Relaxed surfaces of Mg2CuNi3 (R-3m)

Miller indices refer to the conventional cell with roughly a = 4.8 Å, c = 11.8 Å. A slab's termination, or an adsorbate's site, needn't be the most stable one. Unless it was free, the lattice is the bulk crystal's, which may come from another functional.

A (0001) slab (6 Cu, 12 Mg and 18 Ni atoms), relaxed in r2SCAN:
36
Lattice="4.8034 0 0 0 8.3198 0 0 0 26.1143" pbc="T T F"
Cu 0 8.297 7.196
Mg 2.402 1.388 7.765
Mg 0 5.544 7.831
Ni 0 1.406 9.076
Ni 1.217 3.488 9.146
Ni 3.587 3.488 9.146
Ni 1.198 7.615 9.119
Ni 3.605 7.615 9.119
Ni 2.402 5.517 9.181
Mg 2.402 1.386 10.607
Mg 0 5.547 10.647
Cu 0 2.768 11.076
Cu 2.402 6.94 11.093
Mg 0 0.005 11.581
Mg 2.402 4.157 11.593
Ni 1.2 2.076 13.049
Ni 3.604 2.076 13.049
Ni 2.402 0 13.057
Ni 0 4.16 13.057
Ni 1.2 6.243 13.066
Ni 3.604 6.243 13.066
Mg 2.402 4.163 14.521
Mg 0 8.315 14.533
Cu 2.402 1.38 15.021
Cu 0 5.552 15.038
Mg 0 2.772 15.468
Mg 2.402 6.933 15.508
Ni 2.402 2.803 16.933
Ni 1.198 0.704 16.995
Ni 3.605 0.704 16.995
Ni 1.217 4.832 16.969
Ni 3.587 4.832 16.969
Ni 0 6.913 17.039
Mg 0 2.776 18.283
Mg 2.402 6.931 18.35
Cu 0 0.023 18.918

A (0001) slab (3 Cu, 6 Mg and 9 Ni atoms), relaxed in r2SCAN with the first 8 atoms held:
18
Lattice="4.8034 0 0 -2.4017 4.1599 0 0 0 25.6081" pbc="T T F"
Mg 2.402 1.387 10.585
Cu 0 2.773 11.091
Mg 0 0 11.598
Ni 2.402 0 13.057
Ni -1.201 2.08 13.057
Ni 1.201 2.08 13.057
Mg 0 0 14.517
Cu 2.402 1.387 15.023
Cu 0 0 7.204
Mg 2.402 1.387 7.722
Ni 0 1.383 9.126
Ni -1.204 3.469 9.126
Ni 1.204 3.469 9.126
Mg 0 2.773 15.455
Ni 1.187 0.685 16.973
Ni 3.616 0.685 16.973
Ni 2.402 2.789 16.973
Mg 0 2.773 18.239

A (10-11) slab (3 Cu, 6 Mg and 9 Ni atoms), relaxed in r2SCAN with the first 6 atoms held:
18
Lattice="4.8112 0 0 -2.4133 4.1621 0 0 0 24.613" pbc="T T F"
Ni -0.008 1.39 11.083
Cu 2.398 1.39 11.083
Ni 1.191 3.471 11.083
Mg -1.228 3.479 12.559
Ni 1.191 2.086 13.045
Mg 3.611 0.692 13.53
Cu 4.797 0.008 7.189
Ni 2.377 0.011 7.279
Ni 3.581 2.1 7.279
Mg 1.171 2.097 8.486
Ni 3.597 0.699 9.147
Mg -1.207 3.467 9.594
Ni 1.202 0.695 15.022
Cu -0.006 2.775 15.015
Ni 2.4 2.773 15.022
Mg 3.601 0.697 16.463
Ni -1.234 3.483 16.947
Mg 1.207 2.077 17.404

A (02-21) slab (10 Cu, 20 Mg and 30 Ni atoms), relaxed in r2SCAN:
60
Lattice="4.8034 0 0 0 15.9685 0 0 0 24.5617" pbc="T T F"
Cu 0 0.021 7.302
Mg 0 4.337 7.944
Mg 2.402 12.287 7.97
Ni 1.189 1.821 8.267
Ni 3.615 1.821 8.267
Ni 2.402 5.968 8.274
Ni 1.231 9.736 8.322
Ni 3.572 9.736 8.322
Ni 0 13.874 8.256
Mg 2.402 15.295 8.324
Mg 0 7.321 8.392
Cu 2.402 3.693 9.11
Cu 0 11.617 9.118
Mg 0 0.025 9.984
Mg 2.402 8.002 10.006
Ni 2.402 1.491 10.244
Ni 1.189 5.464 10.211
Ni 3.614 5.464 10.211
Ni 1.213 13.417 10.211
Ni 3.591 13.417 10.211
Ni 0 9.455 10.278
Mg 0 2.902 10.479
Mg 2.402 10.863 10.509
Cu 2.402 15.243 11.239
Cu 0 7.262 11.282
Mg 2.402 3.671 11.999
Mg 0 11.647 12.02
Ni 1.203 1.093 12.261
Ni 3.601 1.093 12.261
Ni 0 5.085 12.281
Ni 1.203 9.077 12.3
Ni 3.601 9.077 12.3
Ni 2.402 13.069 12.281
Mg 0 14.492 12.542
Mg 2.402 6.499 12.563
Cu 0 2.908 13.28
Cu 2.402 10.896 13.322
Mg 0 7.268 14.082
Mg 2.402 15.275 14.052
Ni 0 0.715 14.283
Ni 2.402 8.679 14.318
Ni 1.189 4.706 14.35
Ni 3.614 4.706 14.35
Ni 1.213 12.721 14.35
Ni 3.591 12.721 14.35
Mg 2.402 2.168 14.556
Mg 0 10.145 14.578
Cu 0 14.522 15.444
Cu 2.402 6.477 15.452
Ni 1.231 0.435 16.24
Ni 3.572 0.435 16.24
Mg 0 2.85 16.169
Mg 2.402 10.844 16.237
Ni 2.402 4.202 16.288
Ni 1.189 8.35 16.294
Ni 3.615 8.35 16.294
Ni 0 12.265 16.305
Mg 0 5.833 16.618
Mg 2.402 13.852 16.592
Cu 0 10.149 17.26

A (01-12) slab (8 Cu, 16 Mg and 24 Ni atoms), relaxed in r2SCAN:
48
Lattice="4.8112 0 0 0 9.6068 0 0 0 27.917" pbc="T T F"
Cu 2.377 7.205 7.239
Ni 4.728 7.205 7.337
Mg 3.572 4.852 8.023
Mg 3.572 9.558 8.023
Ni 1.202 1.258 8.934
Ni 1.202 3.546 8.934
Ni 1.165 5.973 8.859
Ni 1.165 8.437 8.859
Mg 3.58 2.402 9.741
Mg 3.557 7.205 9.735
Ni 2.386 0.021 10.55
Cu 4.788 0.017 10.559
Ni 2.386 4.783 10.55
Cu 4.788 4.786 10.559
Mg 1.194 2.402 11.421
Mg 1.183 7.205 11.386
Ni 3.576 6.001 12.243
Ni 3.576 8.409 12.243
Ni 3.585 1.199 12.279
Ni 3.585 3.604 12.279
Mg 1.166 4.805 13.116
Mg 1.166 9.605 13.116
Cu 2.381 7.205 13.943
Ni 4.783 7.205 13.943
Cu 2.384 2.402 13.974
Ni 4.793 2.402 13.974
Mg 3.598 0.002 14.801
Mg 3.598 4.802 14.801
Ni 1.18 6.003 15.638
Ni 1.18 8.408 15.638
Ni 1.189 1.197 15.674
Ni 1.189 3.606 15.674
Mg 3.582 2.402 16.531
Mg 3.571 7.205 16.496
Ni 2.379 4.824 17.367
Cu 4.788 4.821 17.358
Ni 2.379 9.586 17.367
Cu 4.788 9.589 17.358
Mg 1.208 2.402 18.182
Mg 1.185 7.205 18.176
Ni 3.563 6.061 18.983
Ni 3.563 8.349 18.983
Ni 3.6 1.17 19.058
Ni 3.6 3.633 19.058
Mg 1.192 0.049 19.894
Mg 1.192 4.755 19.894
Ni 0.037 2.402 20.58
Cu 2.388 2.402 20.678

A (01-15) slab (10 Cu, 20 Mg and 30 Ni atoms), relaxed in r2SCAN:
60
Lattice="4.8034 0 0 0 15.9405 0 0 0 24.5796" pbc="T T F"
Ni 2.402 2.855 7.38
Mg 0 6.646 7.985
Mg 2.402 14.602 7.967
Cu 2.402 5.04 8.193
Cu 0 12.936 8.213
Ni 1.218 1.089 8.286
Ni 3.586 1.089 8.286
Mg 0 3.56 8.345
Ni 1.163 9.105 8.313
Ni 3.641 9.105 8.313
Mg 2.402 11.533 8.424
Ni 0 15.171 9.139
Ni 2.402 7.273 9.161
Mg 2.402 2.927 9.986
Mg 0 10.879 10.039
Ni 1.187 5.475 10.208
Ni 3.617 5.475 10.208
Ni 1.216 13.399 10.205
Ni 3.587 13.399 10.205
Cu 0 1.433 10.26
Cu 2.402 9.436 10.281
Mg 2.402 0.014 10.483
Mg 0 7.998 10.51
Ni 0 3.65 11.256
Ni 2.402 11.61 11.309
Mg 2.402 7.259 12.05
Mg 0 15.223 12.024
Ni 1.203 1.84 12.267
Ni 3.6 1.84 12.267
Cu 0 5.818 12.29
Ni 1.203 9.796 12.313
Ni 3.6 9.796 12.313
Cu 2.402 13.788 12.29
Mg 2.402 4.376 12.53
Mg 0 12.353 12.556
Ni 2.402 0.026 13.27
Ni 0 7.985 13.324
Mg 0 3.637 14.07
Mg 2.402 11.622 14.096
Cu 2.402 2.2 14.299
Cu 0 10.203 14.32
Ni 1.187 6.16 14.372
Ni 3.617 6.16 14.372
Ni 1.216 14.177 14.375
Ni 3.587 14.177 14.375
Mg 0 0.756 14.541
Mg 2.402 8.708 14.593
Ni 2.402 4.363 15.418
Ni 0 12.405 15.441
Mg 2.402 0.102 16.155
Mg 0 8.076 16.235
Ni 1.163 2.531 16.267
Ni 3.641 2.531 16.267
Ni 1.218 10.547 16.293
Ni 3.586 10.547 16.293
Cu 2.402 6.595 16.386
Cu 0 14.64 16.366
Mg 0 4.99 16.595
Mg 2.402 12.974 16.612
Ni 2.402 8.78 17.2

A (11-23) slab (10 Cu, 20 Mg and 30 Ni atoms), relaxed in r2SCAN:
60
Lattice="8.3242 0 0 2.7896 9.2091 0 0 0 24.5676" pbc="T T F"
Ni 3.451 5.216 7.406
Mg 7.588 4.038 7.952
Mg 9.008 8.587 7.955
Cu 4.159 1.256 8.238
Cu 5.557 5.894 8.207
Ni 8.405 1.192 8.25
Ni 4.851 3.611 8.312
Ni 9.767 5.813 8.269
Ni 6.269 8.228 8.332
Mg 2.14 3.149 8.408
Mg 3.551 7.74 8.367
Ni 6.299 1.892 9.113
Ni 7.661 6.517 9.15
Mg 2.08 0.63 9.984
Mg 3.475 5.246 10.003
Ni 7.646 0.217 10.226
Ni 4.178 2.514 10.245
Cu 8.346 2.534 10.206
Ni 9.025 4.823 10.243
Cu 9.729 7.142 10.231
Ni 5.581 7.134 10.26
Mg 6.265 4.427 10.501
Mg 7.663 9.038 10.503
Ni 2.089 3.147 11.273
Ni 3.486 7.752 11.272
Mg 6.261 1.885 11.996
Mg 7.655 6.489 11.997
Ni 3.478 1.476 12.284
Cu 4.179 3.774 12.277
Ni 8.333 3.769 12.284
Ni 4.873 6.081 12.284
Cu 5.567 8.387 12.291
Ni 9.737 8.393 12.283
Mg 0.695 1.067 12.572
Mg 2.091 5.672 12.57
Ni 6.26 4.409 13.295
Ni 7.657 9.015 13.295
Mg 2.083 3.123 14.065
Mg 3.481 7.734 14.067
Ni 2.778 0.438 14.322
Ni 7.634 2.735 14.342
Ni 4.165 5.027 14.308
Cu 8.341 5.019 14.336
Ni 9.045 7.338 14.325
Cu 6.934 0.418 14.361
Mg 4.876 2.322 14.584
Mg 6.27 6.916 14.565
Ni 2.085 5.644 15.417
Ni 0.658 1.06 15.454
Ni 3.477 3.933 16.235
Mg 6.195 4.421 16.201
Mg 7.606 9.012 16.16
Cu 2.797 1.696 16.33
Ni 6.876 1.76 16.317
Ni 8.303 6.348 16.299
Ni 4.895 8.55 16.255
Cu 4.189 6.267 16.36
Mg 9.062 3.574 16.612
Mg 10.483 8.123 16.615
Ni 6.295 6.945 17.162

A (11-20) slab (10 Cu, 20 Mg and 30 Ni atoms), relaxed in r2SCAN:
60
Lattice="8.3376 0 0 2.7673 7.846 0 0 0 26.3285" pbc="T T F"
Ni 1.952 0.011 7.348
Ni 9.153 7.835 7.348
Cu 4.169 0 8.305
Mg 8.347 1.499 8.329
Mg 2.758 6.347 8.329
Mg 5.479 2.381 8.363
Cu 1.384 3.923 8.438
Mg 5.626 5.465 8.363
Ni 2.725 1.938 8.492
Ni 8.38 5.908 8.492
Ni 3.506 3.938 9.479
Ni 7.599 3.908 9.479
Ni 6.237 0.014 9.624
Ni 4.868 7.832 9.624
Cu 5.552 3.923 10.721
Cu 0 0 10.798
Mg 4.136 1.464 10.779
Ni 6.946 1.965 10.756
Mg 1.389 2.444 10.767
Mg 9.716 5.402 10.767
Ni 4.159 5.881 10.756
Mg 6.969 6.382 10.779
Ni 3.463 3.916 11.918
Ni 7.642 3.931 11.918
Ni 6.262 0.01 12.015
Ni 4.843 7.836 12.015
Cu 1.384 3.923 13.139
Cu 4.169 0 13.189
Mg 8.312 1.472 13.178
Ni 2.776 1.962 13.164
Mg 5.578 2.451 13.15
Mg 5.527 5.395 13.15
Ni 8.329 5.885 13.164
Mg 2.793 6.374 13.178
Ni 3.477 3.933 14.314
Ni 7.628 3.913 14.314
Ni 2.089 0.007 14.411
Ni 9.016 7.839 14.411
Mg 1.417 2.459 15.549
Cu 5.552 3.923 15.53
Mg 9.688 5.387 15.549
Cu 0 0 15.608
Mg 4.164 1.479 15.561
Ni 6.944 1.958 15.573
Ni 4.161 5.888 15.573
Mg 6.941 6.367 15.561
Ni 3.452 3.937 16.705
Ni 7.653 3.909 16.705
Ni 6.291 0.015 16.849
Ni 4.814 7.831 16.849
Ni 2.828 1.985 17.836
Ni 8.277 5.861 17.836
Cu 4.169 0 17.89
Mg 8.411 1.542 17.965
Mg 5.543 2.424 18
Cu 1.384 3.923 18.023
Mg 5.562 5.422 18
Mg 2.694 6.304 17.965
Ni 3.6 3.912 18.981
Ni 7.505 3.934 18.981

A (10-14) slab (5 Cu, 10 Mg and 15 Ni atoms), relaxed in r2SCAN with the first 12 atoms held:
30
Lattice="4.8034 0 0 0 6.7985 0 0 0 25.1572" pbc="T T F"
Mg 2.402 0.86 10.756
Mg 0 2.577 10.78
Ni 1.201 5.118 10.768
Ni 3.603 5.118 10.768
Cu 0 0.022 11.971
Ni 2.402 3.421 11.971
Ni 1.201 1.724 13.174
Ni 3.603 1.724 13.174
Mg 0 4.265 13.162
Mg 2.402 5.982 13.186
Ni 0 0.027 14.377
Cu 2.402 3.427 14.377
Cu 0 6.747 7.23
Ni 2.402 3.443 7.278
Mg 0 4.173 8.256
Mg 2.402 6.007 8.314
Ni 1.202 1.71 8.406
Ni 3.602 1.71 8.406
Cu 2.402 3.426 9.58
Ni 0 6.789 9.554
Mg 2.402 0.885 15.528
Mg 0 2.549 15.537
Ni 1.194 5.124 15.571
Ni 3.609 5.124 15.571
Ni 2.402 3.487 16.827
Cu 0 6.771 16.84
Ni 1.207 1.746 17.797
Ni 3.596 1.746 17.797
Mg 0 4.147 17.864
Mg 2.402 6.065 17.87

A (10-17) slab (14 Cu, 28 Mg and 42 Ni atoms), relaxed in r2SCAN:
84
Lattice="9.6068 0 0 -2.4017 10.4724 0 0 0 25.2517" pbc="T T F"
Ni 7.205 2.19 7.309
Mg -0.008 8.3 7.535
Mg 4.811 8.355 7.538
Cu 4.819 5.45 7.964
Cu -0.017 5.45 7.967
Ni 1.205 0.199 8.097
Ni 3.594 0.199 8.095
Ni 5.995 0.275 8.062
Ni 8.416 0.275 8.064
Mg -0.016 2.686 8.456
Mg 4.818 2.688 8.455
Ni 2.409 8.845 8.764
Ni 7.197 8.846 8.783
Mg 2.404 4.525 8.93
Mg 7.202 4.461 8.866
Cu 2.4 1.732 9.436
Ni -1.199 6.898 9.484
Ni 1.189 6.898 9.466
Ni 3.617 6.907 9.452
Ni 5.996 6.907 9.472
Cu 7.205 1.678 9.559
Mg -0.001 9.403 10.136
Mg 4.804 9.413 10.139
Ni -0.003 4.944 10.251
Ni 4.805 4.949 10.254
Mg 0.007 0.579 10.511
Mg 4.795 0.583 10.506
Ni 1.204 3.052 11.05
Ni 3.598 3.05 11.049
Ni 6.009 3.048 11.102
Ni 8.402 3.049 11.104
Cu 2.405 8.261 11.055
Cu 7.201 8.256 11.082
Mg 2.404 5.523 11.633
Mg 7.203 5.508 11.62
Ni 2.397 1.136 11.836
Ni 7.209 1.126 11.881
Mg -0.003 7.163 12.034
Mg 4.806 7.163 12.034
Cu 0 4.428 12.626
Cu 4.803 4.428 12.626
Ni -1.201 9.664 12.626
Ni 1.201 9.673 12.608
Ni 3.603 9.664 12.626
Ni 6.004 9.655 12.644
Mg 0.003 1.692 13.218
Mg 4.801 1.692 13.218
Ni 2.398 7.73 13.371
Ni 7.209 7.72 13.416
Mg 2.404 3.347 13.632
Mg 7.203 3.332 13.619
Ni 1.205 5.807 14.148
Ni 3.598 5.807 14.149
Cu 2.406 0.599 14.17
Cu 7.201 0.595 14.197
Ni -1.204 5.804 14.202
Ni 6.009 5.805 14.203
Mg -0.007 8.276 14.741
Mg 4.811 8.273 14.746
Ni 0.003 3.911 15.001
Ni 4.802 3.906 14.998
Mg 2.402 9.915 15.113
Mg 7.206 9.925 15.116
Cu 2.402 7.178 15.693
Ni 3.611 1.949 15.78
Ni 5.99 1.949 15.8
Ni 1.199 1.958 15.768
Ni 8.418 1.957 15.786
Cu 7.207 7.123 15.816
Mg 7.203 4.33 16.322
Mg 2.404 4.395 16.386
Ni 2.41 0.009 16.468
Ni 7.198 0.01 16.488
Mg 0.016 6.169 16.795
Mg 4.789 6.168 16.796
Ni 1.191 8.581 17.188
Ni 3.612 8.581 17.19
Ni -1.205 8.657 17.155
Ni 6.012 8.656 17.156
Cu 0.017 3.405 17.285
Cu 4.788 3.406 17.287
Mg 4.796 0.501 17.714
Mg 0.008 0.556 17.716
Ni 2.402 6.666 17.943

A (21-31) slab (14 Cu, 28 Mg and 42 Ni atoms), relaxed in r2SCAN:
84
Lattice="9.6223 0 0 2.4288 10.4768 0 0 0 25.2295" pbc="T T F"
Ni 3.677 4.719 7.351
Mg 3.592 0.313 7.524
Mg 8.441 0.281 7.515
Cu 2.401 2.753 7.949
Cu 7.234 2.725 7.999
Ni 5.976 7.88 8.029
Ni 10.814 7.872 8.041
Ni 9.616 2.684 8.1
Ni 4.812 2.755 8.063
Mg 1.223 5.181 8.428
Mg 6.038 5.19 8.455
Ni 6.025 0.858 8.75
Ni 1.228 0.87 8.809
Mg 3.619 6.936 8.824
Mg 8.435 6.962 8.853
Cu 7.265 9.367 9.432
Ni 3.607 4.131 9.55
Ni 8.44 4.167 9.461
Cu 2.461 9.366 9.458
Ni 4.866 9.383 9.483
Ni 9.678 9.379 9.467
Mg 3.632 1.417 10.142
Mg 8.445 1.404 10.139
Ni 6.05 7.448 10.278
Ni 10.871 7.444 10.282
Mg 1.207 3.045 10.49
Mg 6.013 3.044 10.48
Ni 6.019 0.275 11.031
Ni 7.233 5.526 11.028
Cu 9.637 5.532 11.031
Ni 1.212 0.25 11.081
Ni 2.42 5.517 11.077
Cu 4.824 5.525 11.065
Mg 3.649 7.998 11.638
Mg 8.458 8.011 11.629
Ni 8.435 3.6 11.81
Ni 3.621 3.593 11.87
Mg 6.03 9.627 12.015
Mg 10.844 9.624 12.014
Cu 2.414 1.651 12.629
Ni 4.819 1.657 12.615
Cu 7.224 1.663 12.6
Ni 9.63 1.657 12.615
Ni 6.033 6.895 12.615
Ni 10.844 6.895 12.615
Mg 1.223 4.166 13.216
Mg 6.036 4.164 13.214
Ni 3.632 10.191 13.42
Ni 8.446 10.197 13.36
Mg 3.608 5.779 13.6
Mg 8.418 5.793 13.591
Ni 8.426 3.064 14.149
Ni 3.618 3.039 14.198
Cu 2.43 8.259 14.199
Ni 4.833 8.265 14.202
Cu 7.243 8.266 14.164
Ni 9.647 8.273 14.152
Mg 3.625 0.27 14.749
Mg 8.431 0.269 14.739
Ni 10.818 6.347 14.948
Ni 6.017 6.342 14.951
Mg 1.193 1.91 15.09
Mg 6.006 1.897 15.088
Ni 7.2 4.408 15.746
Ni 8.46 9.66 15.68
Ni 2.389 4.412 15.763
Cu 4.802 4.424 15.798
Cu 9.606 4.425 15.772
Ni 3.627 9.623 15.769
Ni 8.409 2.444 16.42
Mg 3.632 6.829 16.376
Mg 8.448 6.854 16.405
Ni 3.613 2.456 16.48
Mg 6.029 8.6 16.775
Mg 10.843 8.61 16.802
Ni 9.644 0.63 17.13
Cu 2.404 0.589 17.231
Ni 4.826 0.559 17.166
Ni 6.091 5.911 17.2
Ni 10.875 5.919 17.189
Cu 7.237 0.561 17.281
Mg 1.197 3.033 17.715
Mg 6.046 3.001 17.705
Ni 8.39 9.072 17.878

A (20-25) slab (14 Cu, 28 Mg and 42 Ni atoms), relaxed in r2SCAN:
84
Lattice="9.6068 0 0 -2.4017 10.483 0 0 0 25.2406" pbc="T T F"
Cu 9.605 0.002 7.252
Mg -0.001 4.432 7.512
Mg 4.803 4.455 7.52
Ni -0.01 7.218 8.01
Ni 4.812 7.218 8.013
Ni 1.205 1.956 8.052
Ni 3.62 1.996 8.113
Ni 5.986 1.997 8.116
Ni 8.401 1.957 8.055
Mg 0.017 10.011 8.475
Mg 4.785 10.012 8.476
Cu 2.395 3.889 8.729
Cu 7.211 3.888 8.737
Mg 7.205 8.207 8.82
Mg 2.401 8.193 8.863
Ni 4.802 0.495 9.453
Ni 0.001 0.554 9.517
Ni -1.196 5.817 9.501
Ni 1.192 5.821 9.489
Ni 3.607 5.826 9.497
Ni 6.003 5.822 9.508
Mg 0 3.322 10.141
Mg 4.802 3.33 10.144
Cu -0.009 7.759 10.28
Cu 4.812 7.761 10.28
Mg 2.403 1.653 10.479
Mg 7.204 1.654 10.481
Ni 1.198 9.666 11.045
Ni 3.605 9.666 11.044
Ni 2.399 4.451 11.061
Ni 7.207 4.455 11.076
Ni -1.201 9.673 11.078
Ni 6.004 9.672 11.076
Mg 2.401 7.2 11.652
Mg 7.206 7.211 11.655
Cu 4.806 1.107 11.822
Cu -0.003 1.114 11.85
Mg -0.002 5.539 12.016
Mg 4.805 5.54 12.018
Ni 1.201 3.048 12.62
Ni 3.602 3.04 12.611
Ni 6.004 3.048 12.62
Ni 8.406 3.055 12.63
Ni 0 8.289 12.62
Ni 4.803 8.289 12.62
Mg 2.403 0.557 13.224
Mg 7.204 0.555 13.223
Cu 2.405 4.981 13.39
Cu 7.203 4.988 13.418
Mg 2.401 9.368 13.586
Mg 7.206 9.379 13.588
Ni 0.002 1.644 14.18
Ni 4.802 1.641 14.165
Ni -1.198 6.912 14.196
Ni 1.201 6.906 14.163
Ni 3.603 6.906 14.164
Ni 6.002 6.913 14.196
Mg -0.001 4.442 14.761
Mg 4.804 4.441 14.76
Cu 0.009 8.819 14.961
Cu 4.795 8.818 14.961
Mg 2.401 2.773 15.1
Mg 7.206 2.765 15.097
Ni 3.598 0.278 15.739
Ni 6.006 0.273 15.732
Ni 8.402 0.269 15.744
Ni 2.4 5.542 15.723
Ni 1.209 0.274 15.751
Ni 7.207 5.6 15.787
Mg 2.402 8.371 16.42
Mg 7.206 8.385 16.378
Cu 0.006 2.206 16.512
Cu 4.797 2.207 16.503
Mg -0.017 6.568 16.765
Mg 4.822 6.567 16.765
Ni 6.022 4.099 17.125
Ni 8.388 4.099 17.127
Ni 1.196 4.14 17.188
Ni 3.608 4.138 17.185
Ni 0.01 9.36 17.23
Ni 4.795 9.36 17.227
Mg 7.205 1.64 17.72
Mg 2.402 1.663 17.728
Cu 2.404 6.093 17.989

A (11-26) slab (14 Cu, 28 Mg and 42 Ni atoms), relaxed in r2SCAN:
84
Lattice="8.3242 0 0 2.7628 12.4077 0 0 0 24.9682" pbc="T T F"
Cu 5.462 9.836 7.227
Ni 4.284 3.647 7.362
Mg 6.142 1.864 7.674
Mg 3.357 8.085 7.656
Ni 8.996 7.849 8.045
Ni 3.471 1.638 8.072
Ni 3.438 10.803 8.085
Ni 6.229 4.608 8.152
Mg 0.77 1.183 8.323
Mg 6.269 7.398 8.27
Cu 4.156 5.629 8.657
Ni 5.491 11.814 8.68
Cu 9.737 11.785 8.686
Ni 8.244 5.657 8.752
Mg 2.041 3.872 8.889
Mg 7.585 10.03 8.977
Ni 4.848 0.304 9.444
Ni 7.721 3.375 9.365
Ni 2.052 6.561 9.448
Ni 4.862 9.598 9.459
Mg 4.801 3.131 9.867
Mg 10.345 9.331 9.869
Cu 2.767 1.237 10.24
Ni 6.949 1.238 10.162
Ni 4.142 7.445 10.217
Cu 8.291 7.5 10.235
Mg 6.223 5.612 10.607
Mg 3.446 11.787 10.619
Ni 0.703 2.196 10.961
Ni 3.432 5.289 10.952
Ni 6.216 8.405 11.008
Ni 8.976 11.483 10.97
Mg 9.016 4.963 11.287
Mg 6.226 11.163 11.328
Ni 2.754 3.115 11.729
Cu 6.931 3.103 11.683
Cu 4.128 9.314 11.735
Ni 8.279 9.336 11.763
Mg 4.839 1.244 12.124
Mg 2.05 7.453 12.121
Ni 2.065 0.944 12.484
Ni 4.848 4.039 12.46
Ni 7.609 7.148 12.484
Ni 10.37 10.256 12.508
Mg 7.616 0.644 12.844
Mg 4.844 6.842 12.847
Cu 2.766 4.982 13.234
Ni 6.939 4.959 13.205
Ni 4.14 11.18 13.24
Cu 8.286 11.192 13.286
Mg 8.992 3.133 13.64
Mg 6.202 9.332 13.682
Ni 6.242 2.813 13.998
Ni 9.002 5.89 13.96
Ni 3.461 9.007 14.016
Ni 6.191 12.099 14.007
Mg 3.448 2.509 14.349
Mg 8.995 8.683 14.361
Cu 1.364 0.65 14.728
Cu 6.926 6.795 14.733
Ni 5.506 0.65 14.807
Ni 2.751 6.85 14.751
Mg 4.873 4.964 15.099
Mg 10.417 11.164 15.101
Ni 7.607 1.583 15.524
Ni 2.032 4.697 15.509
Ni 4.842 7.734 15.52
Ni 7.497 10.92 15.603
Mg 7.633 4.265 15.991
Mg 4.852 10.423 16.079
Ni 6.974 8.639 16.216
Ni 1.403 2.481 16.289
Cu 5.481 2.51 16.282
Cu 2.738 8.666 16.311
Mg 3.361 0.704 16.645
Mg 8.949 6.897 16.698
Ni 8.989 9.687 16.816
Ni 0.66 0.249 16.896
Ni 3.456 3.492 16.883
Ni 6.222 6.447 16.923
Mg 6.313 0.024 17.295
Mg 3.537 6.21 17.312
Ni 2.61 10.648 17.607
Cu 1.432 4.459 17.741
